Relaxed structures from a DFT study of Pd-Si divacancy in PdSi (Pnma)

They can include metastable forms and reference structures, such as a clean host or a free molecule. Learned potentials proposed many of the starting structures, and made any amorphous part.

A periodic cell (47 Pd and 47 Si atoms), relaxed in r2SCAN:
94
Lattice="0 -10.3501 6.1305 0 10.3501 6.1305 -11.1664 0 -6.1305" pbc="T T T"
Pd -11.153 0.887 -4.953
Si -10.152 -2.576 -2.609
Si -10.164 0.855 -2.627
Si -10.183 4.317 -2.625
Pd -8.449 -4.312 -1.94
Pd -8.449 -0.841 -1.94
Pd -8.392 2.575 -1.895
Pd -5.579 -0.778 -1.207
Pd -5.61 2.535 -1.156
Si -7.381 4.318 -0.474
Si -7.406 -5.927 -0.442
Si -7.406 0.774 -0.442
Si -1.832 0.864 -0.417
Si -9.339 -7.712 0.424
Si -9.263 -4.223 0.391
Si -9.263 -0.93 0.391
Si -9.339 2.559 0.424
Si -9.345 6.037 0.435
Si -3.823 -4.286 0.472
Si -3.823 -0.867 0.472
Si -3.804 2.587 0.452
Pd -11.147 -5.996 1.169
Pd -5.592 -5.895 1.206
Pd -5.592 0.742 1.206
Pd -11.147 0.843 1.169
Pd -11.153 4.31 1.178
Pd -5.579 4.311 1.168
Pd -8.352 -9.445 1.851
Pd -8.374 -6.026 1.894
Pd -8.436 -2.576 1.93
Pd -2.81 -2.576 1.862
Pd -8.374 0.873 1.894
Pd -2.786 0.895 1.909
Pd -8.352 4.292 1.851
Pd -2.789 4.326 1.886
Pd -8.357 7.774 1.883
Si -6.559 -4.06 2.52
Si -6.559 -1.093 2.52
Si -6.564 -7.705 2.609
Si -0.98 -4.303 2.634
Si -0.98 -0.85 2.634
Si -6.564 2.552 2.609
Si -0.979 2.619 2.622
Si -6.582 6.057 2.655
Si -6.582 9.49 2.655
Si -4.707 -2.577 3.32
Si -4.614 -9.474 3.481
Si -4.632 -6.039 3.533
Si -10.212 -2.577 3.538
Si -10.183 0.88 3.506
Si -4.632 0.886 3.533
Si -10.164 4.343 3.504
Si -4.614 4.321 3.481
Si -4.661 7.774 3.573
Pd -2.809 -7.76 4.247
Pd -8.383 -4.306 4.236
Pd -2.827 -4.295 4.228
Pd -2.827 -0.858 4.229
Pd -8.383 -0.847 4.236
Pd -8.392 2.622 4.236
Pd -2.809 2.607 4.248
Pd -2.804 6.047 4.245
Pd -2.804 9.5 4.245
Pd -5.579 5.975 4.923
Pd -0.018 -7.734 4.958
Pd -5.609 -4.282 4.959
Pd -0.024 -4.286 4.969
Pd -5.609 -0.871 4.959
Pd -0.024 -0.867 4.968
Pd -0.019 2.581 4.958
Pd -5.61 2.662 4.974
Pd -0.018 6.029 4.976
Si -1.815 -6.01 5.682
Si -7.395 -2.577 5.691
Si -1.837 -2.576 5.701
Si -7.381 0.879 5.656
Si -1.815 0.857 5.682
Si -1.832 4.333 5.713
Si -1.818 7.774 5.692
Si -3.794 -4.286 6.56
Si -3.794 -0.867 6.56
Si -9.345 -0.84 6.566
Si -3.804 2.611 6.583
Pd -5.575 -2.577 7.315
Pd -0.011 -2.577 7.325
Pd -5.579 0.886 7.299
Pd 0.001 7.774 7.315
Pd -2.789 0.871 8.017
Pd -2.786 4.302 8.04
Pd -2.81 -2.576 8.052
Si -0.993 -4.302 8.765
Si -0.992 -0.851 8.765
Si -0.979 2.579 8.753
Pd -0.018 -0.832 11.107

A periodic cell (47 Pd and 47 Si atoms), relaxed in r2SCAN:
94
Lattice="0 -10.3501 6.1305 0 10.3501 6.1305 -11.1664 0 -6.1305" pbc="T T T"
Pd -11.146 0.846 -4.958
Si -10.177 -2.582 -2.635
Si -10.183 0.849 -2.63
Si -10.157 4.325 -2.617
Pd -8.357 -4.294 -1.867
Pd -8.376 -0.876 -1.877
Pd -8.375 2.601 -1.895
Pd -11.154 -4.309 -1.182
Pd -11.163 -0.863 -1.185
Pd -5.572 2.609 -1.192
Pd -5.585 -0.93 -1.094
Si -7.364 4.34 -0.453
Si -7.37 -6.042 -0.434
Si -7.306 -2.572 -0.367
Si -1.895 0.816 -0.408
Si -7.348 0.862 -0.442
Si -9.351 -4.297 0.446
Si -9.347 -0.884 0.445
Si -3.73 2.523 0.448
Si -9.332 2.578 0.442
Si -9.339 6.055 0.425
Si -9.344 -7.763 0.471
Pd -11.136 -6.053 1.182
Pd -5.547 -6.072 1.157
Pd -11.135 0.858 1.173
Pd -5.567 1.028 1.183
Pd -11.134 4.331 1.182
Pd -5.552 4.257 1.192
Pd -11.148 7.768 1.162
Si -5.4 -2.413 1.42
Pd -2.856 -2.555 1.827
Pd -8.347 -9.509 1.91
Pd -8.327 -5.989 1.89
Pd -8.381 -2.599 1.868
Pd -8.341 0.831 1.891
Pd -2.729 0.837 1.918
Pd -8.355 4.333 1.897
Pd -2.757 4.307 1.895
Pd -8.338 7.75 1.894
Si -6.532 -7.744 2.65
Si -1.045 -4.263 2.608
Si -6.439 -4.247 2.625
Si -1.054 -0.898 2.601
Si -1.008 2.562 2.617
Si -6.53 6.023 2.62
Si -6.454 -0.747 2.687
Si -6.572 2.596 2.667
Si -6.52 9.475 2.695
Si -4.607 -5.953 3.505
Si -10.204 -2.58 3.501
Si -4.566 0.787 3.491
Si -10.171 0.853 3.506
Si -10.175 4.312 3.519
Si -4.586 4.274 3.5
Si -4.557 7.783 3.541
Si -4.549 -9.535 3.602
Pd -2.784 -7.717 4.237
Pd -8.362 -4.269 4.225
Pd -8.371 -0.88 4.229
Pd -2.802 6.034 4.245
Pd -2.777 9.475 4.228
Pd -2.791 -4.384 4.269
Pd -2.803 -0.826 4.254
Pd -8.385 2.58 4.258
Pd -2.798 2.597 4.277
Pd -5.574 6.003 4.941
Pd -0.008 -7.787 4.966
Pd -5.641 -4.324 4.993
Pd -5.642 -0.819 5.026
Pd -5.583 2.543 4.967
Pd 0.001 2.585 4.954
Pd -0.012 6.045 4.963
Si -1.863 -2.599 5.634
Si -1.795 -6.048 5.71
Si -7.327 -2.572 5.684
Si -7.359 0.842 5.716
Si -1.809 0.855 5.703
Si -1.795 4.317 5.705
Si -1.881 7.825 5.737
Si -3.785 -4.319 6.541
Si -3.76 -0.882 6.544
Si -9.336 -0.877 6.567
Si -3.758 2.581 6.601
Si -3.757 6.043 6.577
Pd -5.54 -2.576 7.331
Pd -0.018 -2.584 7.282
Pd -5.55 0.869 7.388
Pd -2.764 -2.617 8.017
Pd -2.765 0.856 8.033
Pd -2.765 4.342 8.029
Si -0.974 -4.312 8.76
Si -0.99 -0.87 8.759
Si -0.972 2.59 8.757
Pd -0.009 -0.85 11.091
